Relaxed point defects in YNi6Ga4 (P-6m2)

Each is one defect in a periodic cell, named by the atoms that it adds and removes. Nearby atoms may have rearranged, and its site needn't be the most stable one. Unless it was free, the lattice is the bulk crystal's, which may come from another functional.

One interstitial He atom (Ga8HeNi12Y2), relaxed in r2SCAN with the lattice free:
23
Lattice="3.3259 5.9858 0 3.3412 -5.9946 0 0 0 -7.6161" pbc="T T T"
Ga 1.933 1.193 -5.75
Ni 2.042 -1.204 -5.708
Ni 4.608 -1.188 -5.719
Ga 4.705 1.205 -5.743
Ni 3.335 -3.382 -5.599
Ga 3.309 3.529 -5.586
Ga 3.339 -1.848 -3.808
Y 6.651 0.003 -3.808
Ni 3.318 0.491 -3.808
Ni 1.925 2.718 -3.808
Ni 4.716 2.736 -3.808
Ni 3.335 -3.382 -2.017
Ga 3.309 3.529 -2.03
Ni 2.042 -1.204 -1.908
Ni 4.608 -1.188 -1.897
Ga 1.933 1.193 -1.866
Ga 4.705 1.205 -1.873
He 3.287 -4.483 0
Ga 3.323 -1.903 0
Ni 3.327 0.487 0
Ni 2.041 2.883 0
Ni 4.58 2.895 0
Y 3.33 5.533 0
